Relaxed surfaces of LiYF4 (I41/a)

Miller indices refer to the conventional cell with roughly a = 5.1 Å, c = 10.7 Å. A slab's termination, or an adsorbate's site, needn't be the most stable one. Unless it was free, the lattice is the bulk crystal's, which may come from another functional.

A (112) slab (32 F, 8 Li and 8 Y atoms), relaxed in r2SCAN+rVV10:
48
Lattice="6.466 0 0 0 7.2575 0 0 0 26.6833" pbc="T T F"
F 4.455 6.991 7.671
F 2.373 4.462 8.003
F 4.705 2.555 8.102
F 1.71 1.079 8.378
Li 2.893 2.812 8.641
Li 5.93 4.436 8.796
F 0.42 6.145 8.809
Y 5.903 0.944 8.875
Y 2.722 6.35 8.868
F 0.177 2.95 9.686
F 4.456 5.084 9.723
F 4.071 0.565 10.074
F 2.694 3.123 10.626
F 0.298 0.682 10.946
F 2.346 5.901 11.003
F 6.307 4.735 11.735
Y 0.828 2.724 11.816
Y 4.032 4.529 11.83
Li 4.003 0.927 11.89
Li 0.751 6.355 11.861
F 5.006 2.508 11.98
F 2.372 1.304 12.689
F 4.496 6.556 12.666
F 2.191 4.09 13.022
F 0.559 6.796 13.661
F 0.377 2.325 13.995
F 4.72 4.331 14.018
F 4.21 1.121 14.704
Li 5.212 2.702 14.794
Li 1.999 4.531 14.822
Y 1.922 0.905 14.867
F 2.909 6.151 14.948
Y 5.184 6.357 14.854
F 2.451 2.947 15.737
F 0.404 4.985 15.681
F 0.055 0.506 16.058
F 5.144 3.064 16.61
F 2.572 0.678 16.997
F 4.76 5.802 16.961
Y 3.313 2.685 17.808
Y 0.028 4.537 17.815
F 2.33 4.741 17.875
Li 3.286 6.45 17.888
Li 6.323 0.817 18.042
F 1.04 2.55 18.305
F 4.511 1.074 18.581
F 0.376 6.424 18.68
F 4.76 3.896 19.013

A (123) slab (48 F, 12 Li and 12 Y atoms), relaxed in r2SCAN+rVV10:
72
Lattice="6.466 0 0 -2.0365 11.293 0 0 0 27.7981" pbc="T T F"
F 0.268 4.863 7.713
F 0.219 2.126 8.138
F 3.919 3.661 8.385
Li 5.171 5.13 8.568
Y 1.629 3.733 8.874
F 2.435 5.789 9.069
F 2.55 11.153 9.082
F 2.622 1.732 9.437
Y 4.914 1.904 9.406
F -1.455 9.509 9.621
Li 1.618 0.102 9.795
F 4.94 6.566 9.844
F -0.306 3.8 10.081
Li 3.185 9.844 10.183
F 2.03 8.271 10.396
F 0.187 0.99 10.596
Y -0.212 8.188 10.801
F 2.424 4.107 10.966
Y 3.009 6.351 11.093
F 0.374 10.336 11.14
F 0.738 6.214 11.332
F 4.541 2.119 11.574
Li -0.212 4.647 11.741
F 4.363 8.043 11.943
F 2.904 10.637 12.022
Li 2.939 2.825 12.217
F 4.588 5.254 12.312
F 2.044 1.258 12.649
Y 6.242 1.073 12.762
F 0.242 3.262 12.907
F 0.49 8.466 12.923
F 2.586 6.576 13.318
Y 1.002 10.643 13.266
F -1.284 10.466 13.479
Li 4.115 8.923 13.614
F 2.777 3.806 13.782
F 4.403 0.986 14.016
Li 1.028 7.163 14.184
F -0.04 5.62 14.319
Y 4.14 5.443 14.532
F 2.557 9.509 14.48
F 0.471 1.53 14.891
F 4.653 7.62 14.875
Y 0.938 3.72 15.036
F 5.135 3.535 15.149
F 0.555 10.832 15.486
Li 4.24 1.968 15.581
F 2.238 5.448 15.776
F 0.779 8.043 15.856
Li 0.925 0.146 16.057
F 2.639 2.673 16.224
F 4.404 9.871 16.466
F 4.769 5.75 16.658
Y 2.133 9.735 16.705
F 4.755 0.685 16.832
Y -1.111 7.897 16.997
F 0.526 3.803 17.202
F 3.113 7.815 17.402
Li 1.958 6.242 17.615
F 1.019 0.993 17.717
Li 5.562 4.691 18.003
F 0.203 9.52 17.954
F 0.132 6.577 18.177
Y 2.265 2.889 18.392
F 4.557 3.061 18.361
F 2.592 4.933 18.716
F 2.708 10.297 18.729
Y 5.55 1.06 18.925
Li -0.028 10.956 19.23
F 3.261 1.131 19.413
F 0.494 2.666 19.66
F -1.592 11.223 20.085

A (101) slab (24 F, 6 Li and 6 Y atoms), relaxed in r2SCAN+rVV10:
36
Lattice="5.1319 0 0 -2.5659 5.9351 0 0 0 28.7864" pbc="T T F"
F 0.224 2.501 7.705
Li 4.069 1.411 8.316
F -0.458 4.95 8.614
F 2.105 5.707 8.896
F 2.433 1.732 9.136
Y 1.181 3.653 9.218
Y 1.277 0.112 10.311
F 0.056 2.06 10.334
F 2.961 3.952 10.6
F 0.392 4.731 11.046
Li 3.806 2.568 11.524
F 2.392 1.386 11.855
F 0.15 0.141 12.271
Li 1.296 4.928 12.672
F -0.448 2.677 13.172
F 2.128 3.515 13.573
Y 1.279 1.397 13.807
F -0.142 5.353 13.8
Y -1.279 3.817 14.979
F -2.424 5.797 14.986
F 3.004 1.7 15.214
F 0.448 2.538 15.614
Li 3.836 0.286 16.114
F -0.15 5.073 16.516
F 2.74 3.828 16.932
Li 1.325 2.646 17.263
F 4.74 0.484 17.741
F 2.171 1.262 18.187
F -0.056 3.154 18.453
Y -1.277 5.102 18.475
Y 3.95 1.561 19.569
F 2.699 3.482 19.651
F 0.461 5.442 19.89
F 0.458 0.264 20.173
Li 1.063 3.803 20.47
F -0.224 2.713 21.082

A (100) slab (32 F, 8 Li and 8 Y atoms), relaxed in r2SCAN+rVV10:
48
Lattice="5.1319 0 0 0 10.7036 0 0 0 25.2633" pbc="T T F"
F 4.484 5.002 7.706
F 1.918 5.702 7.706
F 0.077 2.354 7.922
F 2.643 8.35 7.922
Y 1.006 4.06 8.781
Y 3.572 6.644 8.781
Li 3.983 1.632 8.984
Li 1.418 9.072 8.984
F 2.336 2.288 9.525
F 4.902 8.416 9.525
F 2.71 4.97 10.044
F 0.145 5.734 10.044
F 4.722 0.426 10.166
F 2.156 10.278 10.166
F 5.089 3.058 10.529
F 2.523 7.646 10.529
Y 1.289 1.356 11.313
Li 3.767 4.138 11.35
Li 1.201 6.566 11.35
Y 3.855 9.347 11.313
F 2.352 3.19 12.15
F 4.918 7.514 12.15
F 3.043 0.494 12.417
F 0.478 10.21 12.417
F 4.654 4.858 12.846
F 2.088 5.846 12.846
F 0.214 2.162 13.114
F 2.78 8.541 13.114
Li 3.931 1.214 13.913
Y 1.277 3.995 13.95
Y 3.843 6.708 13.95
Li 1.365 9.489 13.913
F 2.609 2.294 14.734
F 0.043 8.41 14.734
F 2.975 4.926 15.097
F 0.41 5.778 15.097
F 4.987 0.382 15.22
F 2.421 10.322 15.22
F 0.23 3.064 15.738
F 2.796 7.64 15.738
Li 3.714 3.72 16.279
Li 1.148 6.984 16.279
Y 1.56 1.292 16.483
Y 4.126 9.412 16.483
F 2.488 2.998 17.341
F 5.054 7.705 17.341
F 3.214 0.35 17.557
F 0.648 10.353 17.557

A (001) slab (16 F, 4 Li and 4 Y atoms), relaxed in r2SCAN+rVV10:
24
Lattice="5.1319 0 0 0 5.1319 0 0 0 25.0652" pbc="T T F"
F 1.449 0.105 7.601
F 3.683 2.461 7.601
Li 2.566 3.849 8.288
Y 0 1.283 8.577
F 1.155 3.001 9.32
F 3.977 4.697 9.32
F 1.115 0.456 10.386
F 4.017 2.11 10.386
Li 2.566 1.283 11.22
Y 0 3.849 11.185
F 1.727 2.731 12.046
F 3.405 4.966 12.046
F 4.292 2.731 13.019
F 0.839 4.966 13.019
Li 0 1.283 13.845
Y 2.566 3.849 13.881
F 3.681 0.456 14.679
F 1.451 2.11 14.679
F 3.721 3.001 15.745
F 1.411 4.697 15.745
Y 2.566 1.283 16.488
Li 0 3.849 16.777
F 4.015 0.105 17.465
F 1.117 2.461 17.465

A (112) slab (48 F, 12 Li and 12 Y atoms), relaxed in r2SCAN+rVV10 with the first 24 atoms held:
72
Lattice="6.466 0 0 0 7.2575 0 0 0 32.6902" pbc="T T F"
F 0.594 6.771 13.657
F 0.361 2.301 14.001
F 4.723 4.328 14.008
F 4.251 1.115 14.704
Y 1.973 0.907 14.843
Li 5.206 2.722 14.843
Li 1.973 4.536 14.843
Y 5.206 6.35 14.843
F 2.928 6.142 14.983
F 2.456 2.93 15.679
F 0.353 4.957 15.685
F 0.119 0.487 16.03
F 5.024 3.142 16.66
F 2.687 0.699 17.011
F 4.79 5.93 17.005
F 2.215 4.744 17.707
Li 6.403 0.907 17.847
Y 3.17 2.722 17.847
Y 6.403 4.536 17.847
Li 3.17 6.35 17.847
F 0.892 2.513 17.986
F 4.782 1.328 18.689
F 0.42 6.558 18.682
F 4.549 4.115 19.033
F 4.461 6.99 7.668
F 2.381 4.461 8
F 4.707 2.557 8.104
F 1.711 1.078 8.377
Li 2.895 2.811 8.644
Li 5.929 4.436 8.8
F 0.423 6.144 8.81
Y 5.906 0.944 8.874
Y 2.725 6.35 8.865
F 0.178 2.949 9.689
F 4.454 5.084 9.725
F 4.074 0.564 10.069
F 2.684 3.123 10.628
F 0.297 0.683 10.951
F 2.348 5.903 11.001
F 6.299 4.737 11.732
Y 0.817 2.727 11.824
Y 4.023 4.527 11.831
Li 4.013 0.926 11.88
Li 0.751 6.352 11.857
F 5.002 2.51 11.966
F 2.386 1.31 12.68
F 4.495 6.558 12.67
F 2.18 4.095 13.026
F 2.963 6.791 19.664
F 2.757 2.318 20.01
F 0.647 4.328 20.02
F 0.141 1.119 20.724
Li 1.129 2.703 20.81
Li 4.392 4.534 20.833
Y 4.325 0.901 20.866
Y 1.119 6.359 20.859
F 5.309 6.149 20.958
F 4.845 2.946 21.739
F 2.795 4.983 21.689
F 2.458 0.506 22.062
F 1.069 3.065 22.621
F 4.965 0.679 23.001
F 0.689 5.802 22.965
Y 5.702 2.685 23.816
Y 2.418 4.536 23.825
F 4.72 4.743 23.88
Li 5.68 6.45 23.89
Li 2.248 0.818 24.046
F 3.432 2.551 24.313
F 0.436 1.072 24.587
F 2.762 6.425 24.69
F 0.681 3.896 25.022
